Crystal record: K5LiO2Po (P4/mmm)

This crystal was derived from K5AgO2Po (P4/mmm; itself a constructed crystal) by replacing Ag by Li.

Our DFT code relaxed the cell in r2SCAN, with our DFT code's soft PAW datasets, plane waves to 600 eV, Gaussian smearing of 0.02 eV. That geometry also served for the hybrid HSE06 (VASP). A copy was also relaxed with PBEsol (our DFT code) and the machine-learned potential PET-MAD-S 1.6.

Computing times, on virtual CPUs of a shared AMD EPYC server
Method | k-points | One run
r2SCAN (our DFT code) | 5×5×3 | 48 s on 1 CPU
PBEsol (our DFT code) | 5×5×3 | 38 s on 1 CPU
r2SCAN+D3(BJ)-ATM (our DFT code) | 5×5×3 | 67 s on 1 CPU
LMBJ (VASP) | 5×5×3 | not given
HSE06 (VASP) | 3×3×2 | not given
DD-RSH-CAM (VASP) | 3×3×2 | not given
PET-MAD-S 1.6 | n/a | under 1 s on 1 CPU
One run is the wall time to compute the 9-atom cell from scratch, at fixed geometry with those k-points, plus any analysis of its bands, orbitals and charges, which differs between methods. One run of DD-RSH-CAM (VASP) leaves out the run for its permittivity.

Spin-orbit coupling splits the 6p bands of Po by 2 eV or more, so the gaps, masses and densities of states of a method without it are rough.

The crystal is tetragonal (P4/mmm). Its primitive cell in extended XYZ format, in Å:
9
Lattice="5.3428 0 0 0 5.3428 0 0 0 9.2786" pbc="T T T"
O 0 0 2.869
O 0 0 6.41
K 0 0 0
K 0 2.671 2.439
K 0 2.671 6.84
K 2.671 0 2.439
K 2.671 0 6.84
Li 0 0 4.639
Po 2.671 2.671 0

Property | Method and value
Band gap (eV) | r2SCAN gives 1.27, HSE06 gives 1.95, PBEsol gives 1.00
Formation energy (eV/atom) | r2SCAN gives −1.253, PBEsol gives −1.119
Volume per atom (Å³) | r2SCAN gives 29.43, PBEsol gives 28.81, PET-MAD-S 1.6 gives 29.03
Mean static permittivity | r2SCAN gives 7.3
Bulk modulus (GPa) | PBEsol gives 21, PET-MAD-S 1.6 gives 22
Harmonic-mean electron mass (m_e) | r2SCAN gives 0.387, PBEsol gives 0.325
Harmonic-mean hole mass (m_e) | r2SCAN gives 2.27, PBEsol gives 2.04

In r2SCAN the gap is nearly direct; the valence edge is mainly O p. LMBJ in the program VASP disagrees on the band gap, giving 3.36 eV. The hybrid DD-RSH-CAM in the program VASP disagrees on the band gap, giving 3.01 eV.

At 0 K, r2SCAN finds no imaginary vibration at the zone centre.